Relaxed structures: R-3m CdCN2(01-12) on Pca21 Bi2MoO6(110)

5 cells of CdCN2(01-12) on 1 of Bi2MoO6(110), with [01-1-1] along [001]; the film is strained by +3.8% and −3.3% in the plane and −0.8% along its normal. The learned potential PET-MAD placed the film on the substrate, for up to three pairs of terminations. DFT then relaxed up to 6 Å on each side of the interface, with the rest of the substrate held and the rest of the film rigid, and the same atoms of each slab alone.

The interface (32 Bi, 35 C, 35 Cd, 16 Mo, 70 N and 96 O atoms), relaxed in r2SCAN+rVV10:
284
Lattice="5.4732 0 0 0 17.0845 0 0 0 53.76" pbc="T T F"
O 0.697 9.064 7.03
O 3.95 1.252 7.371
O 3.897 10.589 7.538
Bi 2.597 7.65 7.621
Bi 2.861 15.904 7.691
O 0.594 2.971 7.841
O 0.784 16.944 8.078
Mo 5.38 1.454 8.339
O 1.363 6.086 8.266
Mo 5.331 9.983 8.295
O 4.263 14.313 8.329
O 1.613 14.321 8.419
O 3.959 6.139 8.489
Bi 2.696 4.416 9.001
O 0.618 11.402 9.091
Bi 2.899 12.709 9.197
O 1.978 8.911 9.288
O 4.657 8.853 9.539
O 3.302 16.394 9.731
O 1.846 1.679 9.759
Bi 0.114 15.009 9.867
O 4.658 1.554 10.005
Bi 5.405 6.489 10.086
O 4.232 4.694 10.813
O 1.545 4.79 10.785
Mo 2.803 0.761 10.876
O 3.235 7.248 10.93
Mo 2.844 9.025 10.907
O 4.356 13.387 10.869
O 3.429 10.749 10.98
O 1.617 13.361 10.955
Bi 0.113 11.794 11.717
O 1.579 17.007 11.837
Bi 5.464 3.138 11.891
O 3.255 2.133 11.996
O 1.462 9.11 11.996
O 4.285 16.804 12.356
Bi 2.745 5.552 12.516
O 0.512 6.678 12.602
O 4.203 8.818 12.628
Bi 2.813 14.094 12.714
O 0.602 14.977 13.232
O 1.545 3.982 13.474
O 1.613 12.45 13.544
O 4.35 12.475 13.469
O 4.282 3.95 13.57
Mo 0.102 8.211 13.564
Mo 0.102 16.736 13.558
O 0.512 1.454 13.725
Bi 2.755 2.344 14.298
O 0.602 9.807 14.372
O 2.032 7.604 14.501
Bi 2.813 10.823 14.497
O 2.032 16.649 14.671
O 4.769 7.452 14.953
Bi 0.076 13.278 15.127
O 4.769 16.496 15.123
Bi 0.018 4.673 15.326
O 3.339 14.294 15.252
O 3.249 5.562 15.899
O 1.545 3.067 16.054
Mo 2.839 7.365 16.066
O 4.35 11.651 16.08
Mo 2.839 15.89 16.06
O 4.282 3.034 16.15
O 1.613 11.626 16.155
O 3.339 9.124 16.393
Bi 0.076 10.007 16.91
O 3.249 0.339 17.022
O 1.467 15.283 16.996
Bi 0.018 1.394 17.106
O 1.467 7.279 17.178
O 4.203 15.068 17.632
Bi 2.755 3.869 17.703
O 0.512 4.924 17.788
O 4.203 7.063 17.814
Bi 2.813 12.34 17.9
O 0.602 13.223 18.417
O 1.545 2.228 18.66
Mo 0.102 6.457 18.749
O 1.613 10.696 18.73
O 4.35 10.721 18.655
Mo 0.102 14.982 18.743
O 4.282 2.196 18.756
O 0.512 16.785 18.91
Bi 2.755 0.59 19.484
O 0.602 8.053 19.558
O 2.032 5.85 19.687
Bi 2.813 9.069 19.683
O 2.032 14.895 19.857
O 4.769 5.697 20.139
Bi 0.076 11.524 20.313
O 4.769 14.742 20.309
O 3.339 12.54 20.438
Bi 0.018 2.919 20.512
O 3.249 3.808 21.085
O 1.545 1.313 21.24
Mo 2.839 14.135 21.246
O 4.282 1.28 21.336
Mo 2.839 5.611 21.252
O 1.613 9.872 21.34
O 4.35 9.897 21.266
O 3.339 7.37 21.578
Bi 0.04 8.224 22.074
O 1.455 13.533 22.167
O 3.258 15.654 22.224
O 1.517 5.533 22.411
Bi 5.436 16.798 22.391
O 4.203 13.237 22.714
Bi 2.698 2.148 22.909
O 0.511 3.124 22.864
O 4.279 5.316 22.988
Bi 2.823 10.547 23.049
O 0.671 11.481 23.617
Mo 0.088 13.213 23.833
O 1.636 8.926 23.93
O 4.361 8.939 23.853
O 1.48 0.58 24.037
Mo 0.07 4.538 23.951
O 4.257 0.464 24.139
O 0.42 15.02 24.062
O 2.009 3.754 24.788
Bi 2.666 15.937 24.764
Bi 2.876 7.36 24.929
O 0.606 6.032 24.967
O 1.998 13.306 25.058
O 4.615 3.698 25.161
O 4.673 13.005 25.365
Bi 0.179 9.648 25.554
O 3.275 10.74 25.777
Bi 5.427 0.892 25.983
O 4.379 8.044 26.39
Mo 2.673 12.302 26.384
Mo 2.632 3.862 26.495
O 1.565 8.087 26.494
O 1.355 16.389 26.473
O 4.159 16.263 26.666
O 3.324 5.488 26.945
Bi 0.008 14.647 27.006
Bi 0.191 6.515 27.106
O 3.411 2.435 27.218
O 1.225 11.849 27.201
O 1.099 3.873 27.273
O 3.509 13.341 27.638
N 5.289 1.024 29.178
N 5.17 7.829 29.38
N 5.297 14.822 29.377
C 0.962 1.021 29.594
Cd 3.695 2.713 29.588
N 5.112 4.502 29.644
N 5.166 11.211 29.634
Cd 3.717 16.509 29.679
C 0.863 7.866 29.764
Cd 3.654 9.548 29.814
Cd 3.684 12.947 29.832
C 0.993 14.809 29.789
C 0.829 4.462 29.88
Cd 3.56 6.112 29.865
C 0.884 11.22 29.863
N 2.125 1.023 30.028
N 2.043 4.421 30.133
N 2.046 7.87 30.108
N 2.097 11.239 30.135
N 2.155 14.773 30.149
N 3.849 2.697 32.052
N 3.858 13.022 32.141
N 3.885 16.432 32.063
N 3.797 6.166 32.185
N 3.817 9.53 32.162
Cd 2.264 1.041 32.448
C 4.991 2.705 32.496
Cd 2.261 4.391 32.494
Cd 2.223 7.848 32.534
Cd 2.267 11.275 32.501
C 5.021 13.013 32.536
Cd 2.314 14.732 32.531
C 5.032 16.422 32.496
C 4.965 6.154 32.562
C 4.977 9.55 32.557
N 0.668 2.713 32.938
N 0.66 6.139 32.941
N 0.71 13.005 32.933
N 0.711 16.409 32.929
N 0.669 9.57 32.951
N 2.519 1.069 34.821
N 2.519 4.486 34.821
N 2.519 7.903 34.821
N 2.519 11.32 34.821
N 2.519 14.737 34.821
C 3.648 0.988 35.301
Cd 0.909 2.694 35.301
C 3.648 4.405 35.301
Cd 0.909 6.111 35.301
C 3.648 7.822 35.301
Cd 0.909 9.528 35.301
C 3.648 11.239 35.301
Cd 0.909 12.945 35.301
C 3.648 14.656 35.301
Cd 0.909 16.361 35.301
N 4.778 0.911 35.78
N 4.778 4.327 35.78
N 4.778 7.744 35.78
N 4.778 11.161 35.78
N 4.778 14.578 35.78
N 1.29 2.778 37.621
N 1.29 6.195 37.621
N 1.29 9.611 37.621
N 1.29 13.028 37.621
N 1.29 16.445 37.621
Cd 5.153 0.985 38.101
C 2.42 2.697 38.101
Cd 5.153 4.402 38.101
C 2.42 6.114 38.101
Cd 5.153 7.819 38.101
C 2.42 9.53 38.101
Cd 5.153 11.236 38.101
C 2.42 12.947 38.101
Cd 5.153 14.653 38.101
C 2.42 16.364 38.101
N 3.55 2.619 38.58
N 3.55 6.036 38.58
N 3.55 9.453 38.58
N 3.55 12.87 38.58
N 3.55 16.287 38.58
N 0.062 1.069 40.421
N 0.062 4.486 40.421
N 0.062 7.903 40.421
N 0.062 11.32 40.421
N 0.062 14.737 40.421
C 1.191 0.988 40.901
Cd 3.925 2.694 40.901
C 1.191 4.405 40.901
Cd 3.925 6.111 40.901
C 1.191 7.822 40.901
Cd 3.925 9.528 40.901
C 1.191 11.239 40.901
Cd 3.925 12.945 40.901
C 1.191 14.656 40.901
Cd 3.925 16.361 40.901
N 2.321 0.911 41.38
N 2.321 4.327 41.38
N 2.321 7.744 41.38
N 2.321 11.161 41.38
N 2.321 14.578 41.38
N 4.153 2.665 43.267
N 4.153 6.082 43.267
N 4.153 9.499 43.267
N 4.153 12.916 43.267
N 4.153 16.333 43.267
C 5.324 2.662 43.638
C 5.324 6.079 43.638
C 5.324 9.496 43.638
C 5.324 12.913 43.638
C 5.324 16.33 43.638
Cd 2.595 0.955 43.721
Cd 2.595 4.372 43.721
Cd 2.595 7.789 43.721
Cd 2.595 11.206 43.721
Cd 2.595 14.623 43.721
N 1.017 2.659 44.008
N 1.017 6.076 44.008
N 1.017 9.493 44.008
N 1.017 12.91 44.008
N 1.017 16.327 44.008
N 2.687 0.952 46.168
N 2.687 4.369 46.168
N 2.687 7.786 46.168
N 2.687 11.203 46.168
N 2.687 14.62 46.168
Cd 1.099 2.66 46.368
Cd 1.099 6.077 46.368
Cd 1.099 9.494 46.368
Cd 1.099 12.911 46.368
Cd 1.099 16.328 46.368
C 3.897 0.953 46.455
C 3.897 4.37 46.455
C 3.897 7.787 46.455
C 3.897 11.204 46.455
C 3.897 14.621 46.455
N 5.087 0.953 46.706
N 5.087 4.37 46.706
N 5.087 7.787 46.706
N 5.087 11.204 46.706
N 5.087 14.621 46.706

The strained slab of R-3m CdCN2(01-12) alone (35 C, 35 Cd and 70 N atoms), relaxed in r2SCAN+rVV10:
140
Lattice="5.4732 0 0 0 17.0845 0 0 0 30.24" pbc="T T F"
N 5.234 1.027 6.5
N 5.234 4.444 6.5
N 5.234 7.861 6.5
N 5.234 11.278 6.5
N 5.234 14.695 6.499
C 0.949 1.028 6.767
C 0.949 4.445 6.767
C 0.949 7.862 6.767
C 0.949 11.279 6.767
C 0.949 14.695 6.767
Cd 3.752 2.736 6.863
Cd 3.752 6.153 6.863
Cd 3.752 9.57 6.863
Cd 3.752 12.987 6.863
Cd 3.752 16.404 6.863
N 2.156 1.028 7.069
N 2.156 4.445 7.069
N 2.156 7.862 7.069
N 2.156 11.279 7.069
N 2.156 14.696 7.069
N 3.841 2.74 9.193
N 3.841 6.157 9.193
N 3.841 9.574 9.193
N 3.841 12.991 9.193
N 3.841 16.408 9.193
Cd 2.263 1.028 9.508
Cd 2.263 4.445 9.508
Cd 2.263 7.862 9.508
Cd 2.263 11.279 9.508
Cd 2.263 14.696 9.508
C 5.007 2.74 9.573
C 5.007 6.157 9.573
C 5.007 9.573 9.573
C 5.007 12.99 9.573
C 5.007 16.407 9.573
N 0.703 2.737 9.95
N 0.703 6.154 9.95
N 0.703 9.571 9.95
N 0.703 12.988 9.95
N 0.703 16.404 9.95
N 2.526 1.078 11.838
N 2.526 4.495 11.838
N 2.526 7.912 11.838
N 2.526 11.328 11.838
N 2.526 14.745 11.838
C 3.656 0.997 12.318
Cd 0.916 2.702 12.318
C 3.656 4.413 12.318
Cd 0.916 6.119 12.318
C 3.656 7.83 12.318
Cd 0.916 9.536 12.318
C 3.656 11.247 12.318
Cd 0.916 12.953 12.318
C 3.656 14.664 12.318
Cd 0.916 16.37 12.318
N 4.786 0.919 12.798
N 4.786 4.336 12.798
N 4.786 7.753 12.798
N 4.786 11.17 12.798
N 4.786 14.587 12.798
N 1.298 2.786 14.638
N 1.298 6.203 14.638
N 1.298 9.62 14.638
N 1.298 13.037 14.638
N 1.298 16.454 14.638
Cd 5.161 0.994 15.119
C 2.427 2.705 15.118
Cd 5.161 4.411 15.119
C 2.427 6.122 15.118
Cd 5.161 7.827 15.119
C 2.427 9.539 15.118
Cd 5.161 11.244 15.119
C 2.427 12.956 15.118
Cd 5.161 14.661 15.119
C 2.427 16.373 15.118
N 3.557 2.627 15.598
N 3.557 6.044 15.598
N 3.557 9.461 15.598
N 3.557 12.878 15.598
N 3.557 16.295 15.598
N 0.069 1.078 17.438
N 0.069 4.495 17.438
N 0.069 7.912 17.438
N 0.069 11.328 17.438
N 0.069 14.745 17.438
C 1.199 0.997 17.918
Cd 3.932 2.702 17.919
C 1.199 4.413 17.918
Cd 3.932 6.119 17.919
C 1.199 7.83 17.918
Cd 3.932 9.536 17.919
C 1.199 11.247 17.918
Cd 3.932 12.953 17.919
C 1.199 14.664 17.918
Cd 3.932 16.37 17.919
N 2.329 0.919 18.398
N 2.329 4.336 18.398
N 2.329 7.753 18.398
N 2.329 11.17 18.398
N 2.329 14.587 18.398
N 4.161 2.674 20.284
N 4.161 6.09 20.284
N 4.161 9.507 20.284
N 4.161 12.924 20.284
N 4.161 16.341 20.284
Cd 2.603 0.964 20.738
C 5.332 2.67 20.656
Cd 2.603 4.381 20.738
C 5.332 6.087 20.656
Cd 2.603 7.798 20.738
C 5.332 9.504 20.656
Cd 2.603 11.214 20.738
C 5.332 12.921 20.656
Cd 2.603 14.631 20.738
C 5.332 16.338 20.656
N 1.025 2.667 21.025
N 1.025 6.084 21.025
N 1.025 9.501 21.025
N 1.025 12.918 21.025
N 1.025 16.335 21.025
N 2.694 0.961 23.186
N 2.694 4.378 23.186
N 2.694 7.794 23.186
N 2.694 11.211 23.186
N 2.694 14.628 23.186
Cd 1.106 2.669 23.386
Cd 1.106 6.086 23.386
Cd 1.106 9.503 23.386
Cd 1.106 12.919 23.386
Cd 1.106 16.336 23.386
C 3.905 0.961 23.472
C 3.905 4.378 23.472
C 3.905 7.795 23.472
C 3.905 11.212 23.472
C 3.905 14.629 23.472
N 5.094 0.962 23.723
N 5.094 4.378 23.723
N 5.094 7.795 23.723
N 5.094 11.212 23.723
N 5.094 14.629 23.723

The interface (32 Bi, 35 C, 35 Cd, 16 Mo, 70 N and 96 O atoms), relaxed in r2SCAN+rVV10:
284
Lattice="5.4732 0 0 0 17.0845 0 0 0 53.76" pbc="T T F"
O 1.805 2.873 6.886
O 1.333 10.657 7.158
O 4.07 1.402 7.394
Bi 0.335 16.858 7.494
Bi 0.067 8.243 7.69
O 3.534 12.231 7.804
Mo 2.729 2.27 8.184
O 3.454 9.214 8.216
Mo 2.614 10.861 8.309
O 1.478 6.676 8.35
O 1.589 15.297 8.398
O 4.325 6.662 8.452
O 4.453 15.603 8.458
O 1.447 1.08 8.924
O 3.134 3.727 9.126
Bi 0.144 13.782 9.127
Bi 0.145 5.052 9.232
O 0.622 8.838 9.668
O 1.664 11.3 9.808
Bi 2.816 7.371 9.868
O 4.088 1.37 10.012
O 4.311 10.909 10.07
Bi 2.829 15.921 10.114
O 0.656 3.071 10.846
O 4.313 14.228 10.836
O 0.536 16.68 10.83
O 1.565 5.706 10.858
O 1.555 14.162 10.883
Mo 0.053 1.351 11.012
O 4.324 5.653 10.954
Mo 0.134 10.173 10.955
Bi 2.773 4.098 11.699
O 2.004 9.34 11.941
Bi 2.791 12.569 11.918
O 0.561 11.595 12.016
O 2.045 1.321 12.102
O 4.746 9.188 12.166
O 4.786 1.287 12.621
Bi 0.076 15.032 12.551
Bi 0.018 6.427 12.75
O 3.339 16.048 12.676
O 3.249 7.316 13.323
Mo 2.839 0.559 13.484
O 1.545 4.821 13.478
Mo 2.839 9.119 13.49
O 4.35 13.405 13.504
O 4.282 4.788 13.574
O 1.613 13.38 13.579
O 3.339 10.878 13.816
Bi 0.076 11.761 14.334
O 3.249 2.093 14.446
O 1.467 17.037 14.42
Bi 0.018 3.148 14.53
O 1.467 9.033 14.602
Bi 2.755 5.623 15.127
O 4.203 16.822 15.056
O 0.512 6.678 15.212
O 4.203 8.818 15.238
Bi 2.813 14.094 15.324
O 0.602 14.977 15.841
O 1.545 3.982 16.084
O 4.35 12.475 16.079
O 4.282 3.95 16.18
Mo 0.102 8.211 16.173
O 1.613 12.45 16.154
Mo 0.102 16.736 16.167
O 0.512 1.454 16.334
Bi 2.755 2.344 16.908
O 0.602 9.807 16.982
O 2.032 7.604 17.11
Bi 2.813 10.823 17.107
O 2.032 16.649 17.28
O 4.769 7.452 17.563
Bi 0.076 13.278 17.736
O 4.769 16.496 17.733
Bi 0.018 4.673 17.936
O 3.339 14.294 17.861
O 3.249 5.562 18.509
O 1.545 3.067 18.664
Mo 2.839 7.365 18.676
O 4.35 11.651 18.69
Mo 2.839 15.89 18.67
O 4.282 3.034 18.759
O 1.613 11.626 18.764
O 3.339 9.124 19.002
Bi 0.076 10.007 19.519
O 3.249 0.339 19.632
O 1.467 15.283 19.606
Bi 0.018 1.394 19.716
O 1.467 7.279 19.787
O 4.203 15.068 20.241
Bi 2.755 3.869 20.313
O 0.512 4.924 20.397
O 4.203 7.063 20.423
Bi 2.813 12.34 20.509
O 0.602 13.223 21.027
O 1.545 2.228 21.269
O 1.613 10.696 21.339
O 4.35 10.721 21.265
O 4.282 2.196 21.365
Mo 0.102 6.457 21.359
Mo 0.102 14.982 21.353
O 0.512 16.785 21.52
Bi 2.748 0.575 22.078
O 0.634 8.039 22.174
O 2.002 5.761 22.304
Bi 2.763 9.106 22.339
O 2.01 14.92 22.65
O 4.755 5.704 22.734
O 3.311 12.513 22.844
Bi 0.033 11.549 22.93
O 4.742 14.761 22.9
Bi 0.059 2.877 23.095
O 3.303 3.825 23.79
O 1.592 1.303 23.855
O 4.34 1.258 23.946
Mo 2.835 5.596 23.859
Mo 2.877 13.966 23.877
O 1.587 9.918 24.042
O 4.31 9.968 24.027
O 3.271 7.399 24.122
Bi 5.452 8.245 24.768
O 1.584 13.221 24.78
Bi 0.094 16.724 24.945
O 4.441 12.85 25.025
O 1.527 5.612 25.051
O 3.364 15.291 25.121
Bi 2.884 1.971 25.569
O 4.278 5.542 25.578
O 0.685 3.202 25.68
Bi 2.78 10.404 25.824
O 1.599 0.366 26.376
O 4.275 0.347 26.488
O 4.149 8.735 26.516
O 1.474 8.757 26.515
Mo 5.439 13.188 26.493
Mo 5.386 4.543 26.58
O 0.718 14.839 26.688
O 0.895 11.784 26.939
Bi 2.731 7.153 26.998
Bi 2.833 15.943 27.168
O 4.332 3.633 27.639
O 0.754 5.649 27.685
O 4.162 13.261 27.694
N 2.916 7.654 29.337
N 2.861 0.763 29.374
N 2.785 11 29.519
C 1.698 0.806 29.788
Cd 4.325 2.557 29.77
C 1.751 7.666 29.8
C 1.613 11.024 29.839
N 2.814 4.325 29.889
Cd 4.38 9.416 29.857
Cd 4.234 12.785 29.904
N 2.727 14.593 29.903
Cd 4.445 5.9 29.985
C 1.627 4.277 30.095
C 1.532 14.563 30.09
Cd 4.348 16.257 30.133
N 0.537 0.853 30.193
N 0.612 7.68 30.218
N 0.422 11.063 30.198
N 0.308 14.523 30.313
N 0.411 4.208 30.358
N 4.171 2.473 32.213
N 4.189 9.317 32.202
N 4.207 6.02 32.306
N 4.15 12.726 32.284
N 4.189 16.253 32.413
Cd 0.322 0.864 32.649
C 3.042 9.344 32.64
Cd 0.288 11.069 32.609
C 3.033 2.502 32.663
Cd 0.26 4.214 32.671
C 3.043 5.993 32.699
Cd 0.32 7.671 32.677
C 2.995 12.748 32.689
Cd 0.239 14.465 32.681
C 3.01 16.227 32.751
N 1.885 2.538 33.112
N 1.881 5.961 33.094
N 1.893 9.373 33.078
N 1.833 12.773 33.095
N 1.833 16.197 33.096
N 0.033 0.776 34.977
N 0.033 4.193 34.977
N 0.033 7.61 34.977
N 0.033 11.027 34.977
N 0.033 14.444 34.977
C 4.377 0.858 35.457
Cd 1.643 2.569 35.457
C 4.377 4.274 35.457
Cd 1.643 5.986 35.457
C 4.377 7.691 35.457
Cd 1.643 9.403 35.457
C 4.377 11.108 35.457
Cd 1.643 12.82 35.457
C 4.377 14.525 35.457
Cd 1.643 16.236 35.457
N 3.247 0.935 35.936
N 3.247 4.352 35.936
N 3.247 7.769 35.936
N 3.247 11.186 35.936
N 3.247 14.603 35.936
N 1.262 2.485 37.777
N 1.262 5.902 37.777
N 1.262 9.319 37.777
N 1.262 12.736 37.777
N 1.262 16.153 37.777
Cd 2.872 0.861 38.257
C 0.132 2.566 38.257
Cd 2.872 4.277 38.257
C 0.132 5.983 38.257
Cd 2.872 7.694 38.257
C 0.132 9.4 38.257
Cd 2.872 11.111 38.257
C 0.132 12.817 38.257
Cd 2.872 14.528 38.257
C 0.132 16.234 38.257
N 4.475 2.644 38.736
N 4.475 6.061 38.736
N 4.475 9.477 38.736
N 4.475 12.894 38.736
N 4.475 16.311 38.736
N 2.49 0.776 40.577
N 2.49 4.193 40.577
N 2.49 7.61 40.577
N 2.49 11.027 40.577
N 2.49 14.444 40.577
C 1.361 0.858 41.057
Cd 4.101 2.569 41.057
C 1.361 4.274 41.057
Cd 4.101 5.986 41.057
C 1.361 7.691 41.057
Cd 4.101 9.403 41.057
C 1.361 11.108 41.057
Cd 4.101 12.82 41.057
C 1.361 14.525 41.057
Cd 4.101 16.236 41.057
N 0.231 0.935 41.536
N 0.231 4.352 41.536
N 0.231 7.769 41.536
N 0.231 11.186 41.536
N 0.231 14.603 41.536
N 3.872 2.598 43.423
N 3.872 6.014 43.423
N 3.872 9.431 43.423
N 3.872 12.848 43.423
N 3.872 16.265 43.423
C 2.701 2.601 43.794
C 2.701 6.018 43.794
C 2.701 9.434 43.794
C 2.701 12.851 43.794
C 2.701 16.268 43.794
Cd 5.43 0.891 43.877
Cd 5.43 4.307 43.877
Cd 5.43 7.724 43.877
Cd 5.43 11.141 43.877
Cd 5.43 14.558 43.877
N 1.535 2.604 44.164
N 1.535 6.021 44.164
N 1.535 9.438 44.164
N 1.535 12.854 44.164
N 1.535 16.271 44.164
N 5.339 0.894 46.324
N 5.339 4.311 46.324
N 5.339 7.727 46.324
N 5.339 11.144 46.324
N 5.339 14.561 46.324
Cd 1.453 2.602 46.524
Cd 1.453 6.019 46.524
Cd 1.453 9.436 46.524
Cd 1.453 12.853 46.524
Cd 1.453 16.27 46.524
C 4.128 0.893 46.611
C 4.128 4.31 46.611
C 4.128 7.727 46.611
C 4.128 11.144 46.611
C 4.128 14.56 46.611
N 2.939 0.893 46.861
N 2.939 4.31 46.861
N 2.939 7.727 46.861
N 2.939 11.143 46.861
N 2.939 14.56 46.861
